Relaxed structures: Y2O3

A uniaxial stress strained Y2O3 along [010]. Positive strain is tensile. The atoms and the rest of the lattice relaxed, so that the only stress is the imposed one.

Y2O3 (Pnma), relaxed in HSE06 (VASP):
{"group": "Pnma", "cell": {"a": 5.951, "b": 3.304, "c": 12.929}, "sites": [["O", "4c", 0.027, 0.25, 0.6082], ["O", "4c", 0.1269, 0.25, 0.2194], ["O", "4c", 0.1392, 0.75, 0.9372], ["Y", "4c", 0.1861, 0.25, 0.8028], ["Y", "4c", 0.2414, 0.75, 0.5515]]}

Y2O3 (Pnma), relaxed in PBEsol (VASP):
{"group": "Pnma", "cell": {"a": 5.935, "b": 3.297, "c": 12.802}, "sites": [["O", "4c", 0.025, 0.25, 0.6092], ["O", "4c", 0.1292, 0.25, 0.2193], ["O", "4c", 0.1385, 0.75, 0.9367], ["Y", "4c", 0.1791, 0.25, 0.801], ["Y", "4c", 0.2405, 0.75, 0.5504]]}

Y2O3 (Pnma), -1% uniaxial strain along [010], relaxed in HSE06 (VASP):
{"group": "Pnma", "cell": {"a": 5.964, "b": 3.271, "c": 12.969}, "sites": [["O", "4c", 0.0257, 0.25, 0.6074], ["O", "4c", 0.1262, 0.25, 0.2192], ["O", "4c", 0.1386, 0.75, 0.9368], ["Y", "4c", 0.1856, 0.25, 0.8031], ["Y", "4c", 0.2414, 0.75, 0.5512]]}

Y2O3 (Pnma), -1% uniaxial strain along [010], relaxed in PBEsol (VASP):
{"group": "Pnma", "cell": {"a": 5.95, "b": 3.264, "c": 12.838}, "sites": [["O", "4c", 0.0239, 0.25, 0.6086], ["O", "4c", 0.1286, 0.25, 0.219], ["O", "4c", 0.1378, 0.75, 0.9362], ["Y", "4c", 0.1786, 0.25, 0.8012], ["Y", "4c", 0.2406, 0.75, 0.5502]]}

Y2O3 (Pnma), -1% uniaxial strain along [010], relaxed in r2SCAN (VASP):
{"group": "Pnma", "cell": {"a": 5.991, "b": 3.283, "c": 12.966}, "sites": [["O", "4c", 0.0246, 0.25, 0.6078], ["O", "4c", 0.1281, 0.25, 0.2191], ["O", "4c", 0.1379, 0.75, 0.9365], ["Y", "4c", 0.1816, 0.25, 0.8021], ["Y", "4c", 0.2406, 0.75, 0.5505]]}

Y2O3 (Pnma), -2% uniaxial strain along [010], relaxed in HSE06 (VASP):
{"group": "Pnma", "cell": {"a": 5.976, "b": 3.238, "c": 13.01}, "sites": [["O", "4c", 0.0245, 0.25, 0.6066], ["O", "4c", 0.1255, 0.25, 0.219], ["O", "4c", 0.1379, 0.75, 0.9364], ["Y", "4c", 0.1852, 0.25, 0.8033], ["Y", "4c", 0.2415, 0.75, 0.551]]}

Y2O3 (Pnma), -2% uniaxial strain along [010], relaxed in PBEsol (VASP):
{"group": "Pnma", "cell": {"a": 5.964, "b": 3.231, "c": 12.879}, "sites": [["O", "4c", 0.0227, 0.25, 0.6079], ["O", "4c", 0.1279, 0.25, 0.2188], ["O", "4c", 0.1372, 0.75, 0.9358], ["Y", "4c", 0.1783, 0.25, 0.8015], ["Y", "4c", 0.2407, 0.75, 0.55]]}

Y2O3 (Pnma), -2% uniaxial strain along [010], relaxed in r2SCAN (VASP):
{"group": "Pnma", "cell": {"a": 6.004, "b": 3.249, "c": 13.007}, "sites": [["O", "4c", 0.0235, 0.25, 0.6071], ["O", "4c", 0.1273, 0.25, 0.2189], ["O", "4c", 0.1373, 0.75, 0.9361], ["Y", "4c", 0.1813, 0.25, 0.8024], ["Y", "4c", 0.2407, 0.75, 0.5503]]}

Y2O3 (Pnma), -3% uniaxial strain along [010], relaxed in HSE06 (VASP):
{"group": "Pnma", "cell": {"a": 5.988, "b": 3.205, "c": 13.055}, "sites": [["O", "4c", 0.0233, 0.25, 0.6059], ["O", "4c", 0.1247, 0.25, 0.2188], ["O", "4c", 0.1372, 0.75, 0.9361], ["Y", "4c", 0.185, 0.25, 0.8037], ["Y", "4c", 0.2416, 0.75, 0.5508]]}

Y2O3 (Pnma), -3% uniaxial strain along [010], relaxed in PBEsol (VASP):
{"group": "Pnma", "cell": {"a": 5.978, "b": 3.198, "c": 12.921}, "sites": [["O", "4c", 0.0215, 0.25, 0.6072], ["O", "4c", 0.1273, 0.25, 0.2186], ["O", "4c", 0.1366, 0.75, 0.9354], ["Y", "4c", 0.1781, 0.25, 0.8017], ["Y", "4c", 0.2408, 0.75, 0.5499]]}

Y2O3 (Pnma), -3% uniaxial strain along [010], relaxed in r2SCAN (VASP):
{"group": "Pnma", "cell": {"a": 6.017, "b": 3.216, "c": 13.051}, "sites": [["O", "4c", 0.0224, 0.25, 0.6064], ["O", "4c", 0.1265, 0.25, 0.2187], ["O", "4c", 0.1367, 0.75, 0.9357], ["Y", "4c", 0.1812, 0.25, 0.8026], ["Y", "4c", 0.2409, 0.75, 0.5502]]}

Y2O3 (Pnma), -3% uniaxial strain along [010], other dimensions held, relaxed in HSE06 (VASP):
{"group": "Pnma", "cell": {"a": 5.951, "b": 3.205, "c": 12.929}, "sites": [["O", "4c", 0.0223, 0.25, 0.6069], ["O", "4c", 0.1267, 0.25, 0.2186], ["O", "4c", 0.1369, 0.75, 0.936], ["Y", "4c", 0.1807, 0.25, 0.8026], ["Y", "4c", 0.2408, 0.75, 0.5503]]}

Y2O3 (Pnma), -3% uniaxial strain along [010], other dimensions held, relaxed in PBEsol (VASP):
{"group": "Pnma", "cell": {"a": 5.935, "b": 3.198, "c": 12.802}, "sites": [["O", "4c", 0.0203, 0.25, 0.608], ["O", "4c", 0.1292, 0.25, 0.2185], ["O", "4c", 0.1361, 0.75, 0.9354], ["Y", "4c", 0.1742, 0.25, 0.8009], ["Y", "4c", 0.2399, 0.75, 0.5494]]}

Y2O3 (Pnma), -3% uniaxial strain along [010], other dimensions held, relaxed in r2SCAN (VASP):
{"group": "Pnma", "cell": {"a": 5.977, "b": 3.216, "c": 12.927}, "sites": [["O", "4c", 0.0214, 0.25, 0.6073], ["O", "4c", 0.1283, 0.25, 0.2186], ["O", "4c", 0.1364, 0.75, 0.9358], ["Y", "4c", 0.1775, 0.25, 0.8018], ["Y", "4c", 0.2401, 0.75, 0.5498]]}
